Relaxed structures: Al0.3125Ga0.6875As/ZnS0.3125Se0.5Te0.1875 on GaAs(110)

Each layer is strained to the substrate's lattice, and an alloy is one quasirandom cell.

Bulk ZnS0.3125Se0.5Te0.1875, strained in its (110) plane (5 S, 8 Se, 3 Te and 16 Zn atoms), relaxed in r2SCAN+rVV10:
32
Lattice="7.9917 0 0 0 11.302 0 0 0 7.9786" pbc="T T T"
Zn 3.954 0.024 1.003
Se 2.017 4.209 1.021
Se 5.969 4.2 1.014
Zn 7.981 5.57 1.001
S 2.024 9.926 1.023
Se 5.978 9.934 1.023
Zn 4.001 5.639 1.061
Zn 0.055 11.259 1.063
Zn 2.07 8.425 2.844
S 4.002 1.421 2.929
S 7.983 1.428 2.917
Zn 2.001 2.665 2.894
S 3.996 7.05 2.933
Se 7.988 7.06 2.936
Zn 5.917 8.383 2.888
Zn 5.987 2.729 2.962
Zn 0.005 0.213 4.911
Zn 4.072 5.766 4.915
Zn 3.989 0.268 4.986
Te 2.014 4.202 4.972
Se 5.971 4.199 4.963
Zn 7.907 5.707 4.985
Te 2.015 9.917 4.971
Te 5.975 9.927 4.967
S 4.008 1.416 7.046
Se 7.984 1.423 7.044
Zn 5.922 2.795 7
Se 0.001 7.055 7.038
Se 4 7.051 7.032
Zn 2.074 2.726 7.087
Zn 2.005 8.491 7.14
Zn 5.994 8.455 7.089

A superlattice of the two layers (10 Al, 32 As, 22 Ga, 10 S, 16 Se, 6 Te and 32 Zn atoms), relaxed in r2SCAN:
128
Lattice="7.9917 0 0 0 11.302 0 0 0 31.9583" pbc="T T T"
Al 7.988 0.022 1.022
Al 3.999 0.062 0.973
As 5.983 4.253 1.013
As 2.008 9.957 1.005
As 5.983 9.961 1.041
As 2.005 4.26 1.064
Ga 3.999 5.64 1.097
Ga 7.985 5.625 1.091
As 0.002 1.479 3
As 3.99 1.481 2.987
Ga 5.99 2.892 3.033
As 0.002 7.153 3.004
As 3.99 7.154 3.013
Al 2 8.58 3.015
Ga 5.988 8.566 3.034
Ga 1.998 2.903 3.074
Ga 3.995 0.071 4.999
Al 7.988 0.082 5.012
As 5.993 4.318 5.023
Ga 3.995 5.734 5.015
Ga 7.988 5.739 5.011
As 1.99 9.965 5.029
As 5.996 9.965 5.036
As 1.994 4.325 5.052
As 3.992 1.489 7.005
As 7.989 1.491 7.014
Al 1.995 2.903 7.033
Ga 5.99 2.907 7.021
As 3.994 7.143 7.02
As 7.988 7.144 7.016
Ga 1.997 8.558 7.028
Ga 5.989 8.556 7.029
Al 3.994 0.078 9.008
Al 7.988 0.081 9.015
As 1.997 4.318 9.023
As 5.99 4.317 9.023
Ga 3.995 5.732 9.02
Ga 7.988 5.729 9.014
As 1.995 9.97 9.034
As 5.991 9.972 9.023
As 3.994 1.491 11.011
As 7.99 1.491 11.017
Ga 1.997 2.91 11.02
Ga 5.991 2.911 11.027
As 3.995 7.137 11.02
As 7.988 7.138 11.011
Al 1.997 8.547 11.027
Ga 5.99 8.549 11.012
Al 0.003 0.09 13.024
Ga 3.992 0.085 13.019
As 1.995 4.319 13.016
As 5.993 4.315 13.04
Ga 0.001 5.74 13.017
Ga 3.991 5.735 13.028
As 1.994 9.97 13.025
As 5.995 9.98 12.997
Ga 5.99 8.49 14.921
Al 1.998 2.847 14.958
Ga 5.988 2.788 14.957
As 0.004 7.115 15.034
As 3.989 7.112 15.05
Ga 2 8.524 14.994
As 0.02 1.431 15.052
As 3.972 1.428 15.05
Zn 7.969 5.616 16.925
Se 2.009 4.185 16.975
Se 5.982 4.169 17.013
Zn 4.018 5.665 16.983
S 2.011 9.84 16.989
Se 5.987 9.865 16.975
Zn 0.065 11.265 16.99
Zn 3.94 11.28 16.997
Zn 2.071 8.334 18.814
Zn 5.923 8.305 18.848
S 4.004 1.351 18.944
S 7.985 1.357 18.912
Zn 2.002 2.59 18.854
Zn 5.99 2.656 18.943
S 4.001 6.973 18.934
Se 7.987 6.983 18.946
Zn 0.006 0.136 20.897
Te 2.017 4.129 20.935
Se 5.971 4.123 20.948
Zn 4.075 5.694 20.909
Te 2.017 9.844 20.932
Te 5.975 9.853 20.932
Zn 3.989 0.194 20.988
Zn 7.906 5.627 20.981
S 4.005 1.339 23.042
Se 7.986 1.346 23.027
Zn 5.92 2.713 22.978
Se 0.007 6.976 23.029
Se 4.006 6.977 23.018
Zn 2.073 2.654 23.054
Zn 2.011 8.414 23.095
Zn 6.004 8.38 23.056
Se 2.021 4.128 24.98
Se 5.974 4.12 24.97
Zn 7.985 5.494 24.973
Zn 4.006 5.56 25.021
S 2.029 9.841 24.964
Se 5.989 9.851 24.981
Zn 0.068 11.18 25.019
Zn 3.961 11.238 24.968
Zn 2.073 8.352 26.791
S 4.005 1.333 26.895
S 7.989 1.347 26.874
Zn 2.008 2.588 26.859
Zn 5.987 2.642 26.909
Se 0.001 6.977 26.913
S 3.997 6.975 26.888
Zn 5.923 8.306 26.854
Zn 0.002 0.11 28.849
Zn 3.989 0.167 28.945
Se 5.968 4.11 28.902
Zn 4.075 5.672 28.85
Te 2.014 9.826 28.921
Te 2.021 4.108 28.951
Zn 7.907 5.599 28.951
Te 5.974 9.832 28.951
S 4.012 1.386 31.006
Se 7.974 1.406 30.968
Zn 5.922 2.84 31.027
Se 4.017 6.984 30.966
Se 7.977 6.989 30.99
Zn 2.008 8.412 31.118
Zn 2.068 2.753 31.168
Zn 5.993 8.443 31.156
